Relaxed structures from a DFT study of the reaction Si-C + HBr → Si-Br + H-C of one molecule with one Si-C bond in hydrogenated amorphous silicon carbonitride (SiCN:H) with 39% H (modelled as Si36N22C28H54)

They can include metastable forms, forms that only their symmetry keeps from distorting, and reference structures, such as a clean host or a free molecule. Many lattices were held, and may come from another functional. Learned potentials proposed many of the starting structures, and made any amorphous part.

A cell of the film with the gas or its products, at a minimum along the reaction's path (1 Br, 28 C, 55 H, 22 N and 36 Si atoms), relaxed in r2SCAN+rVV10:
142
Lattice="11.2505 -0.0813 -0.3651 -0.0861 11.3931 0.3412 -0.3669 0.3356 11.7494" pbc="T T T"
Si 7.081 0.352 -0.096
H 9.021 2.797 0.035
Si 10.848 7.978 0.045
H 3.439 0.934 0.115
H 6.237 1.553 0.11
C 9.33 3.851 0.07
H 0.072 5.83 0.237
Si 2.374 8.617 0.249
Si 3.937 6.324 0.304
Si 5.335 9.025 0.332
H 9.229 9.613 0.505
N 9.37 8.616 0.611
N 11.131 6.345 0.678
N 0.856 9.213 0.795
Si 8.037 7.528 0.894
N 2.497 7.057 0.959
N 3.745 9.381 1.014
H 9.407 4.144 1.117
H 5.957 5.237 1.323
C 5.083 5.77 1.72
C 6.512 8.436 1.66
H 8.81 11.264 1.822
H 9.529 6.162 1.916
C 7.715 11.319 1.912
Si 1.244 6.664 2.089
H 7.607 0.806 2.197
N 8.614 6.525 2.204
H 4.505 5.031 2.293
H 10.967 10.48 2.318
Br 4.68 0.128 2.5
Si 0.71 9.495 2.481
H 9.522 9.176 2.724
Si 3.647 9.384 2.736
Si 5.666 7.194 2.82
Si 7.219 9.769 2.865
H 11.005 4.528 3.007
N 0.401 7.9 3.068
H 1.948 1.136 3.221
N 2.106 5.726 3.226
H 4.139 3.031 3.338
N 2.155 9.888 3.312
H 9.74 0.996 3.493
H 9.357 4.204 3.538
N 4.139 7.853 3.518
C 8.793 9.12 3.53
H 1.835 4.826 3.624
C 10.412 4.157 3.845
Si 8.562 7.296 3.791
H 10.653 3.101 3.988
N 6.856 7.004 4.102
C 1.825 0.924 4.289
H 5.284 2.126 4.344
C 9.364 0.608 4.446
C 4.414 2.793 4.374
Si 3.012 6.693 4.382
C 6.352 9.971 4.546
H 8.329 0.946 4.564
H 0.829 1.293 4.566
H 6.068 4.935 4.56
H 5.294 9.771 4.66
Si 0.247 7.971 4.791
Si 9.502 10.139 4.89
Si 1.711 10.512 4.882
H 6.516 10.986 4.922
H 6.5 6.949 5.051
C 9.97 6.929 5.088
Si 2.97 2.009 5.233
H 6.846 9.272 5.213
H 9.945 1.077 5.252
Si 4.954 4.325 5.296
N 1.849 7.521 5.349
C 0.042 9.812 5.297
N 1.908 3.341 5.448
Si 10.491 5.164 5.415
N 3.64 5.499 5.504
H 0.976 3.014 5.692
H 8.267 4.471 6.117
Si 2.306 4.683 6.418
C 9.263 4.437 6.582
H 7.891 9.254 6.593
C 8.966 9.47 6.569
C 2.384 10.024 6.565
H 6.376 2.994 6.71
N 0.736 5.288 6.678
H 4.978 10.745 6.729
N 3.5 1.398 6.809
H 9.502 3.381 6.784
Si 9.842 7.816 6.798
Si 2.07 8.124 6.949
C 5.55 3.685 6.959
H 6.759 6.048 7.023
Si 0.577 10.007 7.106
H 0.654 5.979 7.429
Si 3.673 11.041 7.372
H 8.871 0.571 7.494
H 4.212 7.492 7.586
C 0.375 8.23 7.748
Si 4.186 2.717 7.796
H 6.256 8.442 7.903
Si 6.315 5.024 8.026
Si 9.265 10.566 8.047
C 2.998 4.183 8.073
N 8.957 7.02 8.103
Si 9.202 5.281 8.237
C 3.274 7.463 8.16
H 6.343 11.216 8.431
H 2.1 3.84 8.615
C -0.122 10.68 8.707
N 5.962 8.63 8.862
H 6.003 1.813 9.022
H 10.486 5.018 8.962
Si 3.555 5.724 9.021
N 3.743 10.497 9.028
H 7.921 3.441 9.093
C 7.761 4.53 9.103
N 5.287 5.859 9.139
H 0.219 11.62 9.152
C 4.938 1.9 9.272
Si 3.454 8.788 9.513
Si 0.372 8.952 9.456
C 8.367 9.799 9.492
Si 6.556 10.174 9.464
Si 8.777 7.941 9.611
Si 4.271 0.274 9.912
Si 5.862 7.285 9.973
H 4.882 2.599 10.117
N 10.452 8.11 10.111
H 2.366 1.699 10.296
N 1.891 8.928 10.287
H 8.889 10.259 10.337
H 7.833 1.119 10.752
H 1.879 5.342 10.849
C 2.974 5.409 10.786
C 2.786 0.87 10.886
Si 7.633 5.105 10.877
C 7.55 7.024 10.855
H 3.357 4.393 10.972
C 4.462 7.972 10.964
C 5.663 10.764 11.061
H 9.952 4.243 11.357
H 1.903 11.535 11.377
H 6.359 4.63 11.482

A cell of the film after the reaction (1 Br, 28 C, 55 H, 22 N and 36 Si atoms), relaxed in r2SCAN+rVV10:
142
Lattice="11.2505 -0.0813 -0.3651 -0.0861 11.3931 0.3412 -0.3669 0.3356 11.7494" pbc="T T T"
Si 7.079 0.353 -0.098
H 9.021 2.795 0.033
Si 10.848 7.976 0.045
H 3.424 0.891 0.131
H 6.234 1.553 0.109
C 9.328 3.85 0.072
H 0.074 5.829 0.237
Si 2.374 8.615 0.249
Si 3.938 6.323 0.304
Si 5.335 9.025 0.332
H 9.228 9.611 0.5
N 9.371 8.614 0.613
N 11.13 6.343 0.679
N 0.857 9.211 0.794
Si 8.038 7.528 0.895
N 2.498 7.056 0.959
N 3.744 9.381 1.013
H 9.399 4.141 1.12
H 5.96 5.241 1.324
C 5.085 5.771 1.721
C 6.513 8.437 1.66
H 8.81 11.268 1.82
H 9.527 6.159 1.921
C 7.715 11.322 1.91
Si 1.244 6.663 2.089
H 7.605 0.809 2.195
N 8.613 6.526 2.208
H 4.508 5.031 2.293
H 10.968 10.479 2.317
Br 4.681 0.127 2.498
Si 0.71 9.494 2.48
H 9.524 9.179 2.725
Si 3.647 9.385 2.735
Si 5.666 7.197 2.821
Si 7.22 9.773 2.864
H 11 4.534 3.003
N 0.402 7.899 3.068
H 1.958 1.132 3.218
N 2.107 5.725 3.226
H 4.137 3.033 3.337
N 2.154 9.887 3.312
H 9.719 1 3.496
H 9.356 4.199 3.54
N 4.138 7.855 3.518
C 8.794 9.122 3.53
H 1.834 4.827 3.626
C 10.412 4.159 3.843
Si 8.562 7.299 3.793
H 10.661 3.105 3.984
N 6.855 7.012 4.105
C 1.827 0.925 4.285
H 5.285 2.128 4.34
C 4.414 2.794 4.372
Si 3.013 6.693 4.381
C 9.358 0.608 4.452
C 6.351 9.979 4.542
H 8.323 0.938 4.587
H 0.83 1.297 4.554
H 6.07 4.936 4.561
H 5.297 9.76 4.659
Si 0.247 7.972 4.79
Si 9.502 10.139 4.892
Si 1.711 10.512 4.882
H 6.494 11.002 4.905
C 9.97 6.93 5.088
H 6.499 6.955 5.054
Si 2.971 2.009 5.232
H 6.859 9.299 5.219
H 9.947 1.078 5.252
Si 4.954 4.325 5.296
N 1.849 7.521 5.349
C 0.042 9.812 5.297
N 1.908 3.341 5.448
Si 10.492 5.165 5.414
N 3.641 5.499 5.504
H 0.977 3.013 5.695
H 8.267 4.47 6.117
Si 2.307 4.684 6.418
C 9.264 4.437 6.581
H 7.893 9.249 6.596
C 8.967 9.468 6.571
C 2.384 10.023 6.564
H 6.375 2.993 6.71
N 0.736 5.289 6.677
H 4.979 10.744 6.729
N 3.501 1.398 6.808
H 9.503 3.381 6.783
Si 9.843 7.815 6.799
Si 2.071 8.124 6.949
C 5.549 3.685 6.959
H 6.76 6.046 7.022
Si 0.577 10.007 7.107
H 0.655 5.98 7.428
Si 3.673 11.04 7.372
H 8.87 0.57 7.495
H 4.212 7.491 7.585
C 0.376 8.229 7.748
Si 4.186 2.717 7.796
H 6.255 8.443 7.903
Si 6.315 5.024 8.025
Si 9.265 10.565 8.048
C 2.998 4.183 8.073
N 8.958 7.019 8.103
Si 9.203 5.28 8.237
C 3.274 7.462 8.16
H 6.345 11.216 8.431
H 2.099 3.841 8.614
C -0.121 10.68 8.707
N 5.964 8.63 8.862
H 6.002 1.811 9.02
H 10.487 5.017 8.962
Si 3.556 5.724 9.021
N 3.743 10.496 9.027
H 7.92 3.44 9.093
C 7.761 4.53 9.103
N 5.288 5.859 9.138
H 0.219 11.62 9.152
C 4.937 1.899 9.271
Si 3.455 8.787 9.512
Si 0.372 8.951 9.457
C 8.367 9.799 9.494
Si 6.557 10.174 9.464
Si 8.777 7.94 9.612
Si 4.27 0.274 9.911
Si 5.863 7.284 9.973
H 4.884 2.598 10.116
N 10.452 8.109 10.111
H 2.378 1.715 10.318
N 1.891 8.927 10.287
H 8.891 10.26 10.337
H 7.83 1.123 10.749
C 2.978 5.407 10.787
C 2.782 0.864 10.886
Si 7.632 5.104 10.877
H 1.884 5.331 10.853
C 7.55 7.023 10.855
H 3.369 4.394 10.971
C 4.463 7.972 10.964
C 5.663 10.765 11.06
H 1.891 11.53 11.34
H 9.952 4.246 11.364
H 6.358 4.629 11.48

A cell of the film after the gas was taken out (28 C, 54 H, 22 N and 36 Si atoms), relaxed in r2SCAN+rVV10:
140
Lattice="11.2505 -0.0813 -0.3651 -0.0861 11.3931 0.3412 -0.3669 0.3356 11.7494" pbc="T T T"
Si 7.374 0.175 -0.156
H 9.202 2.771 0.024
C 9.476 3.835 0.054
Si 10.927 8.01 0.12
H 3.675 0.857 0.253
H 0.116 5.856 0.292
Si 3.97 6.288 0.35
Si 2.493 8.648 0.362
Si 5.408 8.965 0.386
H 9.254 9.606 0.488
N 9.433 8.625 0.682
Si 8.118 7.496 0.935
N 0.957 9.237 0.869
N 2.582 7.07 1.045
H 9.569 4.13 1.099
N -0.058 6.45 1.102
N 3.894 9.386 1.184
H 6.003 5.137 1.257
C 7.467 0.018 1.685
C 5.148 5.655 1.708
C 6.571 8.321 1.672
H 8.482 0.322 1.963
H 9.627 6.193 2.034
H 6.797 0.775 2.111
Si 1.306 6.66 2.143
H 4.574 4.9 2.265
N 8.698 6.547 2.279
Si 0.88 9.514 2.562
H 9.248 9.376 2.758
Si 6.999 9.763 2.849
H -0.107 10.586 2.791
Si 5.706 7.045 2.856
H 10.938 4.58 2.984
Si 3.891 9.242 2.963
N 0.5 7.922 3.119
H 2.033 1.061 3.265
N 2.08 5.632 3.265
H 4.133 2.937 3.39
N 2.359 9.874 3.398
H 9.722 1.042 3.6
H 9.347 4.129 3.578
N 4.166 7.586 3.585
C 8.598 9.218 3.639
H 1.703 4.769 3.652
C 5.356 10.119 3.74
C 10.413 4.158 3.842
Si 8.563 7.34 3.845
H 5.217 11.207 3.768
H 10.746 3.126 3.967
N 6.883 6.959 4.158
C 1.858 0.863 4.327
H 5.275 2.008 4.395
C 4.413 2.689 4.423
Si 3.019 6.552 4.434
C 9.355 0.617 4.539
H 0.85 1.233 4.549
H 8.297 0.891 4.642
H 6.024 4.876 4.59
Si 0.294 7.953 4.832
H 5.362 9.77 4.78
Si 9.509 10.151 4.946
Si 1.781 10.458 4.941
H 6.516 6.875 5.101
C 9.993 6.946 5.112
Si 2.966 1.94 5.309
Si 4.942 4.233 5.348
C 0.069 9.786 5.331
H 9.897 1.105 5.36
Si 10.485 5.159 5.416
N 1.882 7.455 5.402
N 1.876 3.238 5.558
N 3.607 5.365 5.572
H 0.96 2.884 5.823
H 8.238 4.506 6.106
Si 2.278 4.596 6.498
C 9.236 4.434 6.563
H 7.888 9.238 6.558
C 8.97 9.451 6.602
C 2.416 9.971 6.631
H 9.45 3.367 6.733
N 0.716 5.245 6.712
H 6.38 2.926 6.781
Si 9.871 7.802 6.841
H 5.006 10.695 6.75
N 3.521 1.336 6.877
C 5.558 3.627 7.013
Si 2.097 8.069 6.999
H 6.742 6.015 7.09
Si 0.607 9.972 7.152
Si 3.709 10.984 7.431
H 0.642 5.949 7.451
H 8.891 0.531 7.583
H 4.236 7.442 7.652
C 0.405 8.207 7.81
Si 4.193 2.665 7.86
H 6.362 8.303 7.952
Si 6.323 4.971 8.084
N 9.01 6.978 8.146
Si 9.288 10.52 8.094
C 2.993 4.123 8.153
Si 9.224 5.234 8.239
C 3.295 7.411 8.22
H 6.389 11.117 8.423
H 2.114 3.774 8.722
C -0.091 10.656 8.746
H 10.515 4.931 8.933
N 6.004 8.53 8.881
H 6.04 1.764 9.019
H 7.959 3.397 9.116
C 7.795 4.486 9.129
Si 3.566 5.675 9.084
N 3.813 10.446 9.085
N 5.303 5.783 9.224
H 0.227 11.614 9.171
C 4.986 1.847 9.312
Si 0.431 8.945 9.529
C 8.405 9.716 9.511
Si 6.599 10.076 9.459
Si 3.489 8.739 9.573
Si 8.845 7.886 9.661
Si 5.904 7.221 10.032
H 4.97 2.543 10.163
N 10.511 8.108 10.184
Si 4.28 11.609 10.31
N 1.954 8.933 10.38
H 8.903 10.179 10.363
H 2.515 1.68 10.495
C 2.95 5.397 10.839
Si 7.725 5.057 10.909
H 1.852 5.4 10.885
C 7.617 6.972 10.901
C 2.944 0.824 11.035
H 3.268 4.363 11.043
C 4.501 7.934 11.01
H 8.396 0.348 11.064
C 5.769 10.695 11.075
H 6.683 1.922 11.286
H 10.083 4.264 11.315
H 6.485 4.545 11.55
H 2.044 11.52 11.573
